Relaxed structures from a DFT study of O at the Σ3 (112)[1-10] symmetric tilt grain boundary in fcc Cu

They can include metastable forms and reference structures, such as a clean host or a free molecule. Learned potentials proposed many of the starting structures, and made any amorphous part.

A slab (Cu232O), relaxed in r2SCAN with the first 20 atoms held:
233
Lattice="5.0567 6.1932 0 -5.0567 6.1932 0 0 0 54.39" pbc="T T F"
Cu -2.526 3.67 26.237
Cu 0.003 3.67 26.237
Cu 2.531 3.67 26.237
Cu 0.003 9.863 26.237
Cu -3.79 5.796 26.675
Cu -1.262 5.796 26.675
Cu 1.267 5.796 26.675
Cu 3.795 5.796 26.675
Cu -1.262 1.969 27.656
Cu 1.267 1.969 27.656
Cu -1.262 8.162 27.656
Cu 1.267 8.162 27.656
Cu 0.003 0.103 28.703
Cu -1.262 4.193 28.675
Cu 1.267 4.193 28.675
Cu -2.526 6.297 28.703
Cu 0.003 6.297 28.703
Cu 2.531 6.297 28.703
Cu -1.262 10.386 28.675
Cu 1.267 10.386 28.675
Cu -1.281 3.778 6.471
Cu 1.247 3.778 6.471
Cu -1.281 9.971 6.471
Cu 1.247 9.971 6.471
Cu -2.545 5.805 7.099
Cu -0.017 5.805 7.099
Cu 2.511 5.805 7.099
Cu -0.017 11.998 7.099
Cu -1.282 1.655 7.755
Cu 1.247 1.655 7.755
Cu -1.282 7.848 7.755
Cu 1.246 7.848 7.755
Cu -2.546 3.706 8.554
Cu -0.017 3.706 8.554
Cu 2.511 3.706 8.554
Cu -0.017 9.9 8.554
Cu -3.81 5.807 9.267
Cu -1.281 5.807 9.267
Cu 1.247 5.807 9.267
Cu 3.775 5.807 9.267
Cu -0.016 1.67 9.985
Cu -2.545 7.863 9.985
Cu -0.016 7.863 9.985
Cu 2.512 7.863 9.985
Cu -1.279 3.739 10.724
Cu 1.249 3.739 10.724
Cu -1.279 9.932 10.724
Cu 1.249 9.932 10.724
Cu -2.542 5.803 11.454
Cu -0.014 5.803 11.454
Cu 2.515 5.803 11.454
Cu -0.014 11.997 11.454
Cu -1.277 1.673 12.179
Cu 1.251 1.673 12.179
Cu -1.277 7.866 12.179
Cu 1.251 7.866 12.179
Cu -2.541 3.736 12.913
Cu -0.013 3.736 12.913
Cu 2.515 3.736 12.913
Cu -0.013 9.93 12.913
Cu -3.805 5.801 13.645
Cu -1.276 5.801 13.645
Cu 1.252 5.801 13.645
Cu 3.78 5.801 13.645
Cu -0.011 1.67 14.372
Cu -2.539 7.864 14.372
Cu -0.011 7.864 14.372
Cu 2.517 7.864 14.372
Cu -1.274 3.733 15.102
Cu 1.254 3.733 15.102
Cu -1.274 9.926 15.102
Cu 1.254 9.926 15.102
Cu -2.537 5.796 15.834
Cu -0.009 5.796 15.833
Cu 2.519 5.796 15.833
Cu -0.009 11.989 15.833
Cu -1.273 1.666 16.56
Cu 1.256 1.666 16.56
Cu -1.273 7.859 16.56
Cu 1.256 7.859 16.56
Cu -2.536 3.729 17.296
Cu -0.008 3.729 17.296
Cu 2.52 3.729 17.296
Cu -0.008 9.922 17.296
Cu -3.799 5.79 18.023
Cu -1.271 5.79 18.023
Cu 1.258 5.79 18.023
Cu 3.786 5.79 18.023
Cu -0.005 1.662 18.746
Cu -2.534 7.855 18.746
Cu -0.005 7.855 18.746
Cu 2.523 7.855 18.746
Cu -1.269 3.724 19.495
Cu 1.26 3.724 19.495
Cu -1.269 9.918 19.495
Cu 1.26 9.918 19.495
Cu -2.532 5.785 20.211
Cu -0.004 5.785 20.211
Cu 2.525 5.785 20.211
Cu -0.004 11.978 20.211
Cu -1.267 1.658 20.929
Cu 1.261 1.658 20.929
Cu -1.267 7.851 20.929
Cu 1.261 7.851 20.929
Cu -2.531 3.719 21.702
Cu -0.002 3.719 21.702
Cu 2.526 3.719 21.702
Cu -0.002 9.912 21.702
Cu -3.794 5.776 22.392
Cu -1.265 5.776 22.392
Cu 1.263 5.776 22.392
Cu 3.792 5.776 22.392
Cu 0 1.653 23.105
Cu -2.528 7.847 23.105
Cu 0 7.847 23.105
Cu 2.528 7.847 23.105
Cu -1.264 3.712 23.931
Cu 1.265 3.712 23.931
Cu -1.263 9.905 23.931
Cu 1.265 9.905 23.931
Cu -2.527 5.764 24.555
Cu 0.002 5.764 24.555
Cu 2.53 5.764 24.555
Cu 0.001 11.957 24.555
Cu -1.262 1.649 25.266
Cu 1.267 1.648 25.266
Cu -1.262 7.842 25.266
Cu 1.267 7.842 25.266
Cu 0.004 2.362 29.82
Cu -2.525 8.556 29.82
Cu 0.004 8.556 29.82
Cu 2.532 8.556 29.82
Cu -3.788 6.603 30.742
Cu -1.26 6.603 30.742
Cu 1.268 6.603 30.741
Cu 3.797 6.603 30.742
Cu -2.523 4.518 31.045
Cu 0.006 4.519 31.046
Cu 2.533 4.519 31.046
Cu 0.005 10.712 31.044
Cu -1.259 2.547 32.008
Cu 1.269 2.547 32.008
Cu -1.26 8.74 32.008
Cu 1.269 8.74 32.008
Cu 0.004 0.49 32.82
Cu -2.525 6.683 32.82
Cu 0.004 6.683 32.82
Cu 2.532 6.683 32.82
Cu -1.261 4.619 33.363
Cu 1.267 4.619 33.363
Cu -1.261 10.812 33.362
Cu 1.267 10.813 33.36
Cu 0.003 2.58 34.197
Cu -2.525 8.774 34.197
Cu 0.003 8.774 34.196
Cu 2.531 8.773 34.196
Cu -3.791 6.702 34.953
Cu -1.262 6.702 34.952
Cu 1.266 6.702 34.951
Cu 3.795 6.702 34.952
Cu -2.529 4.641 35.605
Cu 0 4.64 35.605
Cu 2.529 4.641 35.606
Cu 0.001 10.834 35.606
Cu -1.265 2.586 36.384
Cu 1.264 2.585 36.382
Cu -1.263 8.779 36.384
Cu 1.264 8.779 36.385
Cu -0.002 0.518 37.119
Cu -2.529 6.71 37.119
Cu -0.001 6.71 37.118
Cu 2.527 6.71 37.118
Cu -3.795 4.649 37.821
Cu 1.262 4.65 37.817
Cu -1.267 4.65 37.817
Cu 3.79 4.65 37.817
Cu -0.001 2.588 38.569
Cu -2.532 8.782 38.569
Cu -0.002 8.781 38.572
Cu 2.527 8.781 38.572
Cu -3.795 6.715 39.301
Cu -1.267 6.718 39.302
Cu 1.261 6.717 39.3
Cu 3.789 6.718 39.301
Cu -2.531 4.653 40.018
Cu -0.005 4.654 40.015
Cu 2.524 4.655 40.015
Cu -0.006 10.846 40.017
Cu -1.266 2.593 40.759
Cu 1.259 2.592 40.76
Cu -1.273 8.787 40.758
Cu 1.259 8.785 40.762
Cu -0.006 0.528 41.488
Cu -2.534 6.72 41.487
Cu -0.005 6.721 41.485
Cu 2.522 6.721 41.485
Cu -3.799 4.658 42.207
Cu -1.266 4.659 42.214
Cu 1.258 4.655 42.209
Cu 3.782 4.659 42.214
Cu -0.016 8.789 42.949
Cu 2.53 8.788 42.949
Cu -0.004 2.596 42.958
Cu -2.538 8.789 42.958
Cu -3.8 6.73 43.674
Cu -1.273 6.728 43.675
Cu 1.256 6.721 43.668
Cu 3.786 6.728 43.674
Cu -2.538 4.657 44.391
Cu -0.007 4.652 44.407
Cu 2.518 4.651 44.407
Cu -0.008 10.85 44.391
Cu 1.254 8.791 45.105
Cu -1.254 2.601 45.169
Cu 1.254 2.596 45.173
Cu -1.294 8.794 45.169
Cu -0.004 0.501 45.848
Cu -2.544 6.694 45.848
Cu -0.013 6.699 45.83
Cu 2.522 6.699 45.829
Cu -1.291 4.641 46.622
Cu 1.254 4.668 46.606
Cu -1.257 10.834 46.621
Cu 1.254 10.824 46.616
Cu 0.005 8.791 47.285
Cu 2.504 8.79 47.285
Cu -0.062 2.643 47.41
Cu -2.487 8.836 47.41
Cu -1.224 6.72 47.912
Cu 3.733 6.719 47.911
Cu 1.254 6.772 47.92
Cu -3.802 6.611 47.969
O 1.254 2.148 48.661
